Relaxed surfaces of Ag2BaO4 (I41/a)

Miller indices refer to the conventional cell with roughly a = 6.5 Å, c = 10.2 Å. A slab's termination, or an adsorbate's site, needn't be the most stable one. Unless it was free, the lattice is the bulk crystal's, which may come from another functional.

A (323) slab (28 Ag, 14 Ba and 56 O atoms), relaxed in r2SCAN with the first 38 atoms held:
98
Lattice="11.3659 0 0 -2.851 11.7834 0 0 0 26.8008" pbc="T T F"
Ag -0.783 9.165 11.459
Ba 2.962 9.82 11.656
O 0.819 8.051 11.908
O 5.555 10.83 11.861
O 9.302 7.787 12.147
Ag 0 0 12.248
O 2.262 5.719 12.209
Ag -1.425 5.892 12.248
Ag 4.257 5.892 12.248
O -0.788 3.996 12.349
O 6.253 6.064 12.287
O 2.96 0.954 12.635
O 7.696 3.732 12.587
Ba 5.552 1.963 12.84
Ag 9.298 2.618 13.037
Ba 1.677 3.272 13.234
O 4.27 4.282 13.439
O 10.9 1.504 13.487
O 8.017 1.24 13.725
Ag 7.229 5.236 13.826
O -1.875 10.955 13.788
Ag 0.121 11.127 13.826
Ag 5.804 11.127 13.826
O 6.442 9.232 13.928
O 2.116 11.3 13.865
O -1.177 6.189 14.213
O 3.559 8.968 14.166
Ba 1.416 7.199 14.418
Ag 5.161 7.854 14.615
Ba 8.906 8.508 14.813
O 0.133 9.518 15.018
O 6.763 6.739 15.065
O 3.88 6.475 15.303
O 8.206 4.407 15.366
Ag 4.518 4.58 15.405
Ag 10.201 4.58 15.405
O 0.831 4.752 15.443
Ag 3.093 10.472 15.405
O -1.568 8.951 8.074
Ba 0.798 9.708 8.188
Ba 8.302 10.751 8.556
O 2.888 0.478 8.66
O 6.141 9.379 8.733
O 3.276 9.116 8.857
Ag 4.911 1.14 9.112
Ag 3.976 7.238 9.13
O 0.369 7.401 9.142
Ag 4.679 10.604 9.105
O 4.614 5.38 9.177
O 7.781 7.163 9.15
Ag -1.641 7.281 9.16
O 1.779 5.079 9.407
O 8.56 2.367 9.54
Ba -0.331 3.369 9.767
Ag 3.372 3.981 9.895
Ba 7.114 4.614 9.987
O 6.542 0.335 10.223
O 5.002 2.936 10.327
O 9.719 5.59 10.281
Ag 8.499 0.753 10.646
O 2.091 2.569 10.567
Ag 2.716 0.647 10.654
O 10.504 0.851 10.661
Ag 1.311 6.558 10.651
O 0.509 10.521 10.741
O -2.387 10.285 11.008
O 4.22 7.544 11.134
Ba 6.839 8.456 11.229
O 5.186 2.693 15.526
O 2.312 2.493 15.806
O 6.104 11.434 15.792
Ba 0.187 0.662 16.122
Ag 3.888 1.323 16.238
Ba 7.596 1.799 16.573
O 5.427 0.122 16.68
O 10.189 3.075 16.695
O 4.163 9.588 16.869
Ag 6.144 9.793 16.905
O -0.219 11.714 16.89
Ag 1.692 3.951 17.044
Ag 0.558 9.905 17.003
O 8.116 10.007 17.067
O 1.343 8.009 17.263
O 4.631 4.974 17.373
Ba 7.261 5.48 17.561
Ba 3.711 7.364 17.916
O 6.483 8.069 17.99
Ag -0.202 7.063 18.141
Ag 8.514 8.413 18.218
O 0.667 5.238 18.314
Ag 4.578 3.278 18.442
O -0.944 8.873 18.392
O 9.643 1.103 18.494
O 6.505 3.212 18.493
O 2.623 3.191 18.594
Ag -0.776 3.774 18.622
O 9.301 6.56 18.774
O 9.415 2.198 19.155

A (116) slab (28 Ag, 14 Ba and 56 O atoms), relaxed in r2SCAN with the first 37 atoms held:
98
Lattice="9.0646 0 0 0 14.5379 0 0 0 26.8502" pbc="T T F"
O 0.712 5.509 11.383
O 3.964 7.846 11.561
O 6.086 4.453 11.783
O 7.367 7.059 11.859
Ag 2.266 1.522 12.048
Ba 3.399 5.157 12.048
Ag 2.266 8.791 12.048
Ba 1.133 12.426 12.048
O 6.23 10.524 12.236
O 7.511 13.13 12.312
O 0.568 9.737 12.534
O 3.82 12.074 12.712
Ag 0 6.672 12.85
Ag 4.532 13.941 12.85
O 5.245 1.27 12.987
O 8.496 3.607 13.165
O 1.554 0.214 13.387
O 2.835 2.82 13.463
Ba 7.932 0.918 13.652
Ag 6.798 4.552 13.652
Ba 5.665 8.187 13.652
Ag 6.798 11.821 13.652
O 1.698 6.285 13.84
O 2.979 8.891 13.917
O 5.101 5.498 14.138
O 8.352 7.835 14.316
Ag 4.532 2.433 14.454
Ag 0 9.702 14.454
O 0.712 11.569 14.591
O 3.964 13.906 14.77
O 6.086 10.513 14.991
O 7.367 13.119 15.067
Ag 2.266 0.313 15.256
Ba 1.133 3.948 15.256
Ag 2.266 7.582 15.256
Ba 3.399 11.217 15.256
O 6.23 2.046 15.444
O 0.119 10.157 8.02
Ag 0.217 12.156 8.056
O 0.886 14.025 8.081
O 3.971 2.342 8.21
Ag 4.248 4.385 8.494
O 6.752 13.864 8.498
O 7.25 0.597 8.611
Ag 2.132 2.852 8.831
Ba 3.446 13.936 8.814
O 6.195 4.501 9.044
Ba 0.958 6.382 8.981
Ag 1.87 10.354 9.032
O 6.793 7.278 9.091
O 0.436 3.798 9.278
O 3.656 6.162 9.251
Ag 0.05 0.598 9.53
Ag 4.748 7.839 9.679
O 5.278 9.753 9.753
O 3.092 11.611 10.048
O 8.436 12.121 9.984
O 1.573 8.582 10.189
Ba 7.859 9.459 10.329
Ba 5.741 2.182 10.407
Ag 6.684 5.817 10.433
Ag 6.839 13.188 10.446
O 1.76 0.261 10.571
O 3.032 2.802 10.786
O 5.049 14.052 10.895
O 8.338 1.754 11.028
Ag 9.004 3.649 11.207
Ag 4.582 10.976 11.195
O 7.522 4.708 15.53
O 0.597 1.245 15.78
O 3.819 3.585 15.933
Ag 4.59 5.425 16.095
Ag 8.978 12.576 16.133
O 5.335 7.234 16.332
O 8.535 9.625 16.394
O 1.527 6.231 16.505
O 2.793 8.89 16.715
Ag 7.037 3.229 16.8
Ba 5.709 14.138 16.822
Ag 6.742 10.426 16.858
Ba 7.991 6.89 16.984
O 3.196 0.8 17.113
O 1.404 11.893 17.284
Ag 4.629 8.767 17.529
O 4.884 10.892 17.526
O 8.23 13.724 17.609
Ag 8.742 1.131 17.661
Ag 2.257 13.657 17.762
O 0.358 3.108 17.889
O 3.992 5.322 18.018
O 6.596 1.795 18.154
O 8.37 3.97 18.159
Ba 4.052 2.779 18.331
Ag 2.327 6.4 18.347
O 6.392 8.561 18.607
Ba 0.903 9.856 18.561
O 7.048 9.777 18.766
O 0.774 7.401 18.904
